Relaxed structures from a DFT study of As substituting for Si at the Σ5 (001) twist grain boundary in diamond-cubic Si

They can include metastable forms and reference structures, such as a clean host or a free molecule. Learned potentials proposed many of the starting structures, and made any amorphous part.

A periodic cell (AsSi251, charge +1), relaxed in r2SCAN:
252
Lattice="8.6081 8.6081 0 -8.6081 8.6081 0 1.5371 -4.3035 33.903" pbc="T T T"
Si 1.142 3.513 0.177
Si 1.142 12.12 0.177
Si -6.318 10.158 0.417
Si 2.29 10.158 0.417
Si -2.649 10.709 0.687
Si 5.959 10.708 0.687
Si -1.781 5.955 0.909
Si -1.781 14.563 0.909
Si -3.615 7.389 1.305
Si 4.993 7.389 1.305
Si -7.921 8.693 1.302
Si 0.687 8.693 1.303
Si -5.448 5.953 1.696
Si 3.16 5.953 1.696
Si -4.582 10.706 1.92
Si 4.026 10.705 1.92
Si -0.91 1.555 2.188
Si -0.911 10.163 2.187
Si 0.242 3.515 2.427
Si 0.243 12.123 2.428
Si -6.94 7.287 2.921
Si 1.668 7.288 2.922
Si -1.317 5.188 3.045
Si -1.317 13.795 3.045
Si 3.609 4.064 3.056
Si -3.724 8.905 3.137
Si 4.884 8.904 3.139
Si 3.609 12.671 3.056
Si 1.776 3.251 4.251
Si -1.872 9.745 4.28
Si 6.736 9.744 4.281
Si 1.777 11.858 4.251
Si -3.233 4.717 4.358
Si 5.374 4.718 4.359
Si 0.058 6.454 4.38
Si 0.058 15.062 4.379
Si -5.38 8.112 4.457
Si 3.228 8.112 4.459
Si -6.127 9.991 5.633
Si 2.483 9.991 5.636
Si -2.542 2.94 5.689
Si -4.279 6.417 5.684
Si 4.328 6.417 5.688
Si -0.858 8.174 5.679
Si 7.749 8.171 5.68
Si -2.542 11.549 5.688
Si 0.892 4.773 5.776
Si 0.893 13.381 5.775
Si -2.589 7.328 7.034
Si 6.018 7.327 7.037
Si -4.335 10.761 7.013
Si 4.277 10.76 7.016
Si 0.834 0.484 7.056
Si -0.848 3.838 7.071
Si -5.968 5.577 7.09
Si 2.637 5.577 7.093
Si 0.834 9.092 7.057
Si -0.849 12.447 7.07
Si 3.449 3.851 8.431
Si -1.736 5.596 8.378
Si 6.872 5.593 8.38
Si -6.846 7.342 8.381
Si 1.761 7.344 8.385
Si -3.461 9.04 8.39
Si 5.148 9.039 8.396
Si 3.45 12.461 8.43
Si -0.015 2.15 8.483
Si -0.014 10.762 8.482
Si 0.014 6.458 9.706
Si 0.016 15.069 9.703
Si -1.759 1.267 9.807
Si 1.733 3.016 9.81
Si -3.449 4.755 9.756
Si 5.155 4.757 9.759
Si -5.145 8.178 9.788
Si 3.462 8.178 9.793
Si -1.762 9.876 9.8
Si 1.737 11.624 9.811
Si 2.594 1.278 11.149
Si -2.64 3.032 11.097
Si 0.848 4.773 11.119
Si -0.829 8.132 11.129
Si 7.777 8.122 11.134
Si -2.635 11.639 11.095
Si 0.844 13.383 11.116
Si -4.273 6.46 11.168
Si 4.333 6.458 11.173
Si 2.591 9.889 11.151
Si -0.893 3.836 12.411
Si -0.893 12.447 12.414
Si 0.86 0.449 12.511
Si 4.272 2.204 12.501
Si -6.057 5.66 12.496
Si 2.541 5.672 12.499
Si -2.475 7.215 12.548
Si 0.862 9.042 12.509
Si 4.279 10.798 12.501
Si 6.124 7.231 12.553
Si -3.183 9.125 13.707
Si 5.377 9.106 13.735
Si -0.062 2.16 13.816
Si 3.231 3.899 13.836
Si -0.054 10.764 13.803
Si 3.225 12.491 13.832
Si -1.769 5.359 13.943
Si 6.827 5.363 13.934
Si -6.782 7.445 13.913
Si 1.873 7.472 13.912
Si 1.317 3.424 15.146
Si -3.61 4.541 15.118
Si 4.995 4.559 15.132
As -4.869 8.322 15.06
Si 3.722 8.315 15.056
Si 1.311 12.028 15.154
Si -1.676 1.328 15.272
Si -1.653 9.933 15.281
Si -0.244 5.094 15.773
Si -0.258 13.694 15.765
Si 0.887 -1.561 16.022
Si 0.915 7.051 16.004
Si -4.036 6.471 16.321
Si 4.578 6.517 16.278
Si -3.167 2.662 16.504
Si 5.469 2.676 16.489
Si -0.704 -0.076 16.899
Si -0.676 8.523 16.895
Si 3.61 9.827 16.891
Si 3.646 1.26 16.961
Si 1.763 2.657 17.285
Si 1.777 11.261 17.288
Si -5.985 6.504 17.524
Si 2.647 6.509 17.511
Si -2.283 7.071 17.79
Si 6.309 7.061 17.785
Si -1.148 5.095 18.02
Si 7.46 5.1 18.021
Si 0.284 1.318 18.52
Si 0.289 9.929 18.523
Si -2.705 3.424 18.643
Si 5.903 3.423 18.646
Si 2.225 4.546 18.649
Si -5.111 8.297 18.742
Si 3.501 8.314 18.727
Si 2.221 13.142 18.659
Si 0.388 5.361 19.844
Si 0.388 13.966 19.846
Si -3.254 7.471 19.884
Si 5.347 7.477 19.878
Si -1.325 2.159 19.975
Si -4.621 3.887 19.964
Si 3.982 3.891 19.961
Si -1.325 10.764 19.974
Si 1.849 0.505 20.058
Si 1.854 9.106 20.056
Si 1.098 -1.38 21.225
Si 1.099 7.229 21.225
Si 2.947 2.193 21.302
Si -3.93 5.665 21.289
Si 4.679 5.67 21.284
Si -2.252 9.056 21.278
Si 6.356 9.055 21.274
Si 2.946 10.796 21.301
Si -0.483 3.834 21.374
Si -0.484 12.439 21.376
Si -0.555 -0.47 22.632
Si -5.724 6.456 22.611
Si 2.885 6.456 22.61
Si -0.554 8.134 22.633
Si 4.636 1.286 22.659
Si 1.258 3.033 22.709
Si -2.232 4.759 22.659
Si 6.374 4.76 22.656
Si 4.638 9.894 22.657
Si 1.259 11.639 22.709
Si 0.353 1.265 23.987
Si -3.114 3.025 24.006
Si 5.494 3.026 24.005
Si -6.524 4.758 24.046
Si 2.085 4.759 24.046
Si -1.393 6.458 24.036
Si 7.215 6.458 24.033
Si -4.86 8.172 23.996
Si 3.749 8.172 23.995
Si 0.353 9.872 23.987
Si -1.375 2.15 25.346
Si -1.375 10.758 25.346
Si 2.05 0.431 25.386
Si -4.811 3.877 25.405
Si 3.797 3.877 25.405
Si 0.34 5.605 25.375
Si 8.947 5.605 25.374
Si -3.134 7.311 25.358
Si 5.475 7.312 25.357
Si 2.051 9.038 25.386
Si 1.193 -1.299 26.733
Si -2.264 0.429 26.702
Si -0.518 3.877 26.722
Si 8.09 3.876 26.722
Si 4.667 5.603 26.75
Si 1.194 7.309 26.733
Si -2.264 9.037 26.703
Si 2.908 2.156 26.762
Si -3.942 5.603 26.751
Si 2.908 10.764 26.762
Si -0.552 -0.453 28.061
Si 4.647 1.281 28.103
Si 1.18 3.042 28.121
Si -2.216 4.742 28.113
Si 6.392 4.742 28.113
Si -5.682 6.457 28.073
Si 2.927 6.457 28.072
Si -0.552 8.155 28.061
Si 4.647 9.889 28.102
Si 1.18 11.65 28.12
Si 0.273 1.275 29.398
Si 0.273 9.883 29.398
Si 3.766 -0.454 29.451
Si -3.104 3.02 29.451
Si 5.504 3.02 29.451
Si -6.52 4.779 29.474
Si 2.088 4.779 29.474
Si -1.351 6.458 29.497
Si 7.257 6.458 29.497
Si 3.766 8.155 29.451
Si 2.015 0.474 30.732
Si 2.015 9.082 30.731
Si -1.413 2.116 30.808
Si 7.195 2.116 30.808
Si -4.823 3.86 30.832
Si 3.785 3.86 30.832
Si -3.146 7.246 30.822
Si 5.462 7.245 30.822
Si 0.435 -2.922 30.882
Si 0.436 5.686 30.881
Si -0.318 3.807 32.05
Si 8.29 3.807 32.05
Si -2.452 0.417 32.146
Si 2.857 2.149 32.131
Si -2.453 9.025 32.146
Si 2.857 10.757 32.131
Si -3.816 5.438 32.228
Si 4.792 5.438 32.228
Si 1.141 -1.053 32.26
Si 1.142 7.555 32.259
Si -1.968 4.601 33.375
Si 6.641 4.601 33.376
Si -0.692 -0.238 33.453
Si 4.236 0.882 33.461
Si -0.692 8.37 33.453
Si 4.236 9.49 33.461
Si 1.246 2.986 33.585
Si 1.246 11.594 33.585

A periodic cell (AsSi251, charge +1), relaxed in r2SCAN:
252
Lattice="8.6081 8.6081 0 -8.6081 8.6081 0 1.5371 -4.3035 33.903" pbc="T T T"
Si 1.142 3.514 0.179
Si 1.141 12.122 0.179
Si -6.319 10.159 0.419
Si 2.289 10.159 0.419
Si -2.649 10.71 0.688
Si 5.959 10.71 0.689
Si -1.782 5.956 0.911
Si -1.782 14.564 0.911
Si -3.616 7.391 1.307
Si 4.992 7.391 1.307
Si -7.921 8.694 1.305
Si 0.687 8.694 1.305
Si -5.449 5.954 1.698
Si 3.159 5.955 1.698
Si -4.582 10.707 1.921
Si 4.026 10.707 1.921
Si -0.911 1.556 2.19
Si -0.911 10.164 2.189
Si 0.241 3.517 2.429
Si 0.241 12.124 2.429
Si -6.942 7.289 2.924
Si 1.667 7.289 2.924
Si -1.319 5.189 3.047
Si -1.319 13.797 3.047
Si 3.608 4.065 3.058
Si -3.725 8.906 3.139
Si 4.883 8.906 3.14
Si 3.608 12.673 3.058
Si 1.775 3.252 4.253
Si -1.874 9.746 4.282
Si 6.735 9.746 4.283
Si 1.775 11.86 4.253
Si -3.235 4.719 4.36
Si 5.372 4.719 4.361
Si 0.056 6.455 4.381
Si 0.056 15.063 4.382
Si -5.382 8.113 4.459
Si 3.226 8.114 4.46
Si -6.129 9.991 5.636
Si 2.479 9.992 5.638
Si -2.545 2.942 5.691
Si -4.281 6.418 5.687
Si 4.326 6.418 5.689
Si -0.86 8.174 5.681
Si 7.748 8.174 5.682
Si -2.544 11.549 5.69
Si 0.89 4.774 5.777
Si 0.891 13.382 5.777
Si -2.592 7.329 7.037
Si 6.016 7.33 7.038
Si -4.337 10.762 7.015
Si 4.272 10.763 7.017
Si 0.832 0.484 7.059
Si -0.851 3.84 7.072
Si -5.971 5.578 7.093
Si 2.635 5.58 7.094
Si 0.831 9.094 7.059
Si -0.851 12.447 7.072
Si 3.446 3.853 8.431
Si -1.738 5.597 8.381
Si 6.87 5.596 8.379
Si -6.848 7.343 8.386
Si 1.757 7.345 8.388
Si -3.464 9.041 8.394
Si 5.143 9.041 8.396
Si 3.447 12.463 8.434
Si -0.019 2.151 8.484
Si -0.018 10.761 8.485
Si 0.01 6.46 9.71
Si 0.013 15.068 9.706
Si -1.765 1.269 9.805
Si 1.731 3.017 9.809
Si -3.452 4.759 9.76
Si 5.154 4.76 9.756
Si -5.147 8.178 9.794
Si 3.457 8.181 9.796
Si -1.766 9.876 9.804
Si 1.733 11.625 9.813
Si 2.586 1.281 11.149
Si -2.644 3.033 11.098
Si 0.845 4.773 11.12
Si -0.838 8.13 11.136
Si 7.771 8.125 11.131
Si -2.641 11.643 11.093
Si 0.844 13.383 11.121
Si -4.276 6.46 11.178
Si 4.33 6.459 11.173
Si 2.585 9.891 11.155
Si -0.897 3.837 12.413
Si -0.898 12.445 12.414
Si 0.854 0.442 12.505
Si 4.272 2.2 12.495
Si -6.066 5.669 12.504
Si 2.538 5.675 12.5
Si 0.854 9.045 12.513
Si 4.276 10.801 12.504
Si -2.483 7.225 12.564
Si 6.121 7.231 12.553
Si -3.223 9.127 13.729
Si 5.375 9.106 13.733
Si -0.068 2.153 13.809
Si 3.232 3.895 13.826
Si -0.059 10.768 13.81
Si 3.228 12.498 13.834
Si -1.778 5.354 13.947
Si 6.826 5.361 13.936
Si -6.754 7.475 13.913
Si 1.87 7.475 13.912
Si -4.849 8.246 15.02
Si 1.315 3.422 15.13
Si -3.61 4.53 15.134
Si 4.987 4.56 15.132
Si 3.721 8.316 15.055
Si 1.314 12.028 15.151
Si -1.673 1.32 15.271
Si -1.659 9.92 15.277
Si -0.243 5.092 15.775
Si -0.253 13.695 15.761
Si 0.896 -1.559 16.005
Si 0.913 7.051 16.005
Si -4.018 6.484 16.296
Si 4.577 6.519 16.279
Si -3.162 2.651 16.505
Si 5.499 2.693 16.503
Si -0.698 -0.089 16.891
As 3.612 1.212 16.893
Si -0.682 8.519 16.899
Si 3.612 9.824 16.893
Si 1.725 2.691 17.287
Si 1.778 11.257 17.285
Si -5.974 6.481 17.494
Si 2.647 6.517 17.511
Si -2.28 7.054 17.786
Si 6.311 7.056 17.785
Si -1.136 5.089 18.029
Si 7.462 5.094 18.016
Si 0.278 1.31 18.515
Si 0.292 9.926 18.52
Si -2.701 3.422 18.641
Si 5.906 3.424 18.663
Si 2.236 4.558 18.658
Si 3.503 8.317 18.73
Si 2.224 13.136 18.656
Si -5.143 8.246 18.766
Si 0.391 13.961 19.841
Si 0.395 5.36 19.852
Si -3.242 7.477 19.877
Si 5.35 7.478 19.878
Si -1.323 2.162 19.978
Si -4.617 3.887 19.961
Si 3.987 3.892 19.968
Si -1.314 10.762 19.979
Si 1.844 0.521 20.062
Si 1.855 9.108 20.058
Si 1.099 -1.382 21.217
Si 1.102 7.231 21.229
Si 2.952 2.198 21.309
Si -3.93 5.668 21.284
Si 4.682 5.674 21.288
Si -2.248 9.059 21.282
Si 6.359 9.055 21.274
Si 2.949 10.799 21.301
Si -0.477 3.833 21.378
Si -0.479 12.441 21.378
Si -0.551 -0.469 22.631
Si -5.722 6.459 22.608
Si 2.887 6.458 22.614
Si -0.552 8.135 22.637
Si 4.64 1.286 22.663
Si 1.26 3.034 22.716
Si -2.23 4.763 22.657
Si 6.377 4.761 22.658
Si 4.641 9.896 22.657
Si 1.263 11.64 22.711
Si 0.356 1.265 23.99
Si -3.113 3.028 24.005
Si 5.497 3.029 24.008
Si -6.522 4.761 24.046
Si -1.392 6.458 24.038
Si 7.22 6.459 24.034
Si -4.859 8.172 23.998
Si 3.753 8.174 23.997
Si 0.356 9.874 23.989
Si 2.088 4.762 24.05
Si -1.374 2.153 25.346
Si -1.373 10.759 25.348
Si 2.053 0.431 25.389
Si -4.809 3.88 25.406
Si 3.8 3.879 25.409
Si 0.342 5.606 25.377
Si 8.95 5.607 25.375
Si -3.132 7.312 25.359
Si 5.479 7.314 25.357
Si 2.053 9.039 25.387
Si 1.195 -1.298 26.736
Si -2.262 0.431 26.703
Si -0.516 3.878 26.724
Si 8.092 3.878 26.723
Si 1.195 7.311 26.735
Si -2.263 9.038 26.704
Si 2.91 2.158 26.765
Si -3.94 5.604 26.753
Si 4.67 5.605 26.751
Si 2.909 10.767 26.762
Si -0.551 -0.451 28.063
Si 4.649 1.282 28.105
Si 1.181 3.043 28.123
Si -2.215 4.743 28.115
Si 6.394 4.744 28.115
Si -5.68 6.458 28.075
Si 2.929 6.459 28.074
Si -0.551 8.156 28.063
Si 4.648 9.89 28.104
Si 1.181 11.651 28.122
Si 0.275 1.277 29.4
Si 0.274 9.885 29.399
Si 3.767 -0.452 29.453
Si -3.103 3.021 29.453
Si 5.505 3.022 29.453
Si -6.52 4.78 29.476
Si 2.089 4.78 29.475
Si -1.35 6.46 29.499
Si 7.258 6.46 29.499
Si 3.767 8.156 29.452
Si 2.016 0.475 30.733
Si 2.016 9.083 30.733
Si -1.413 2.117 30.81
Si 7.195 2.117 30.81
Si -4.823 3.861 30.834
Si 3.785 3.861 30.834
Si -3.145 7.247 30.824
Si 5.463 7.247 30.824
Si 0.436 -2.921 30.884
Si 0.437 5.687 30.883
Si -2.453 0.418 32.148
Si 2.857 2.15 32.133
Si -0.318 3.809 32.051
Si 8.29 3.809 32.052
Si -2.453 9.027 32.148
Si 2.857 10.758 32.133
Si -3.816 5.44 32.23
Si 4.792 5.44 32.23
Si 1.142 -1.051 32.261
Si 1.142 7.557 32.261
Si -1.968 4.602 33.377
Si 6.64 4.602 33.377
Si -0.692 -0.237 33.455
Si 4.236 0.884 33.463
Si -0.692 8.372 33.454
Si 4.236 9.491 33.463
Si 1.246 2.987 33.587
Si 1.246 11.596 33.587

A periodic cell (AsSi251, charge +1), relaxed in r2SCAN:
252
Lattice="8.6081 8.6081 0 -8.6081 8.6081 0 1.5371 -4.3035 33.903" pbc="T T T"
Si 1.141 3.512 0.176
Si 1.141 12.12 0.176
Si -6.319 10.157 0.417
Si 2.289 10.157 0.417
Si -2.65 10.708 0.687
Si 5.958 10.708 0.688
Si -1.782 5.954 0.909
Si -1.782 14.562 0.909
Si -3.616 7.389 1.305
Si 4.992 7.389 1.306
Si -7.922 8.692 1.303
Si 0.686 8.692 1.303
Si -5.449 5.952 1.696
Si 3.159 5.953 1.696
Si -4.583 10.705 1.92
Si 4.025 10.705 1.92
Si -0.912 1.554 2.189
Si -0.912 10.163 2.187
Si 0.241 3.514 2.427
Si 0.241 12.123 2.427
Si -6.942 7.286 2.922
Si 1.666 7.287 2.922
Si -1.319 5.187 3.044
Si -1.319 13.795 3.045
Si 3.607 4.063 3.056
Si -3.726 8.904 3.137
Si 4.882 8.904 3.139
Si 3.608 12.671 3.057
Si 1.774 3.25 4.25
Si -1.874 9.744 4.279
Si 6.734 9.743 4.282
Si 1.775 11.857 4.251
Si -3.235 4.716 4.358
Si 5.372 4.718 4.359
Si 0.056 6.453 4.379
Si 0.055 15.061 4.38
Si -5.382 8.111 4.457
Si 3.226 8.112 4.459
Si -6.13 9.989 5.633
Si 2.479 9.991 5.636
Si -2.544 2.939 5.689
Si -4.282 6.415 5.685
Si 4.325 6.417 5.688
Si -0.86 8.172 5.678
Si 7.746 8.17 5.681
Si -2.545 11.547 5.687
Si 0.89 4.772 5.775
Si 0.89 13.38 5.776
Si -2.592 7.327 7.033
Si 6.014 7.326 7.039
Si -4.338 10.761 7.011
Si 4.273 10.76 7.016
Si 0.83 0.483 7.056
Si -0.85 3.838 7.071
Si -5.971 5.576 7.09
Si 2.634 5.578 7.093
Si 0.831 9.09 7.056
Si -0.852 12.445 7.07
Si 3.447 3.851 8.429
Si -1.738 5.595 8.378
Si 6.869 5.592 8.381
Si -6.853 7.339 8.381
Si 1.758 7.344 8.387
Si -3.465 9.039 8.388
Si 5.142 9.039 8.395
Si 3.446 12.46 8.432
Si -0.02 2.148 8.483
Si -0.016 10.759 8.481
Si 0.011 6.455 9.707
Si 0.01 15.067 9.706
Si -1.767 1.267 9.805
Si 1.731 3.02 9.807
Si -3.449 4.754 9.757
Si 5.15 4.757 9.759
Si -5.149 8.176 9.786
Si 3.458 8.177 9.795
Si -1.767 9.872 9.798
Si 1.733 11.62 9.81
Si 2.568 1.268 11.143
Si -2.645 3.031 11.1
Si 0.845 4.772 11.122
Si -0.827 8.135 11.13
Si 7.767 8.124 11.13
Si -2.627 11.641 11.094
Si 0.844 13.378 11.115
Si -4.296 6.452 11.169
Si 4.332 6.458 11.176
Si 2.589 9.888 11.153
Si -0.899 3.841 12.412
Si -0.894 12.452 12.42
Si 0.841 0.444 12.512
Si 4.239 2.242 12.466
Si -6.075 5.661 12.505
Si 2.541 5.669 12.499
Si -2.467 7.175 12.528
Si 0.864 9.037 12.516
Si 4.275 10.798 12.506
Si 6.122 7.231 12.556
As -3.236 9.107 13.734
Si 5.378 9.107 13.737
Si -0.068 2.163 13.817
Si -0.054 10.764 13.801
Si 3.223 12.492 13.834
Si 3.224 3.904 13.857
Si 6.834 5.37 13.943
Si -6.744 7.476 13.899
Si 1.876 7.468 13.918
Si -1.783 5.344 13.966
Si -3.624 4.532 15.144
Si 5.003 4.558 15.139
Si -4.918 8.289 15.099
Si 3.724 8.314 15.06
Si 1.307 3.418 15.159
Si 1.309 12.029 15.157
Si -1.673 1.323 15.276
Si -1.637 9.968 15.312
Si -0.244 5.092 15.784
Si -0.24 13.712 15.767
Si 0.914 -1.54 16.006
Si 0.915 7.049 16.009
Si -4.014 6.496 16.288
Si 4.58 6.517 16.283
Si -3.163 2.651 16.51
Si 5.438 2.674 16.508
Si -0.689 -0.077 16.897
Si 3.617 1.229 16.907
Si -0.683 8.51 16.905
Si 3.61 9.825 16.895
Si 1.774 2.658 17.295
Si 1.781 11.264 17.29
Si -5.957 6.516 17.511
Si 2.649 6.508 17.516
Si -2.289 7.056 17.795
Si 6.318 7.065 17.784
Si -1.142 5.093 18.032
Si 7.47 5.105 18.021
Si 0.289 1.32 18.523
Si 0.289 9.933 18.52
Si -2.702 3.422 18.646
Si 5.914 3.43 18.648
Si 2.23 13.155 18.647
Si 2.229 4.545 18.654
Si -5.103 8.313 18.735
Si 3.502 8.313 18.73
Si 0.397 13.971 19.844
Si 0.396 5.358 19.851
Si -3.256 7.477 19.885
Si 5.352 7.478 19.877
Si -1.321 2.158 19.977
Si -4.621 3.891 19.959
Si 3.989 3.891 19.96
Si -1.321 10.765 19.976
Si 1.855 0.503 20.058
Si 1.854 9.105 20.055
Si 1.102 -1.377 21.226
Si 1.1 7.229 21.227
Si 2.951 2.192 21.3
Si -3.928 5.668 21.287
Si 4.683 5.671 21.284
Si -2.248 9.057 21.279
Si 6.359 9.055 21.276
Si 2.947 10.8 21.297
Si -0.48 3.832 21.378
Si -0.477 12.443 21.373
Si -0.552 -0.471 22.633
Si -5.722 6.457 22.612
Si 2.888 6.456 22.61
Si -0.552 8.136 22.636
Si 4.639 1.287 22.659
Si 1.263 3.032 22.71
Si -2.231 4.761 22.658
Si 6.379 4.761 22.655
Si 4.638 9.895 22.655
Si 1.262 11.64 22.709
Si 0.356 1.265 23.987
Si -3.113 3.026 24.005
Si 5.497 3.028 24.005
Si -6.522 4.759 24.046
Si 2.087 4.76 24.046
Si -1.392 6.458 24.036
Si 7.218 6.458 24.034
Si -4.857 8.173 23.996
Si 3.751 8.173 23.994
Si 0.355 9.874 23.988
Si -1.374 2.151 25.345
Si -1.373 10.759 25.346
Si 2.053 0.43 25.387
Si -4.81 3.877 25.405
Si 3.8 3.878 25.405
Si 0.342 5.606 25.374
Si 8.949 5.606 25.375
Si -3.132 7.312 25.358
Si 5.477 7.312 25.356
Si 2.053 9.038 25.386
Si 1.195 -1.299 26.734
Si -2.263 0.43 26.702
Si -0.517 3.877 26.722
Si 8.092 3.877 26.722
Si 4.668 5.604 26.75
Si 1.195 7.31 26.733
Si -2.263 9.038 26.703
Si 2.91 2.157 26.762
Si -3.941 5.603 26.751
Si 2.909 10.765 26.762
Si -0.551 -0.453 28.061
Si 4.648 1.281 28.103
Si 1.181 3.042 28.12
Si -2.215 4.742 28.113
Si 6.393 4.743 28.113
Si -5.681 6.457 28.073
Si 2.928 6.457 28.072
Si -0.551 8.156 28.061
Si 4.648 9.889 28.102
Si 1.181 11.65 28.121
Si 0.274 1.275 29.398
Si 0.274 9.883 29.398
Si 3.767 -0.453 29.451
Si -3.103 3.02 29.451
Si 5.504 3.021 29.451
Si -6.52 4.778 29.474
Si 2.088 4.779 29.474
Si -1.351 6.459 29.497
Si 7.257 6.459 29.497
Si 3.767 8.155 29.451
Si 2.015 0.474 30.731
Si 2.015 9.082 30.732
Si -1.413 2.116 30.808
Si 7.195 2.116 30.808
Si -4.823 3.859 30.832
Si 3.785 3.86 30.832
Si -3.146 7.246 30.822
Si 5.462 7.245 30.822
Si 0.436 -2.923 30.882
Si 0.436 5.686 30.881
Si -0.319 3.807 32.05
Si 8.289 3.807 32.05
Si -2.453 0.417 32.146
Si 2.856 2.149 32.131
Si -2.453 9.025 32.146
Si 2.857 10.757 32.131
Si -3.816 5.438 32.227
Si 4.792 5.438 32.228
Si 1.141 -1.053 32.259
Si 1.141 7.555 32.259
Si -1.968 4.6 33.375
Si 6.64 4.601 33.376
Si -0.692 -0.239 33.453
Si 4.236 0.882 33.461
Si -0.692 8.37 33.453
Si 4.236 9.49 33.461
Si 1.245 2.986 33.585
Si 1.245 11.594 33.585
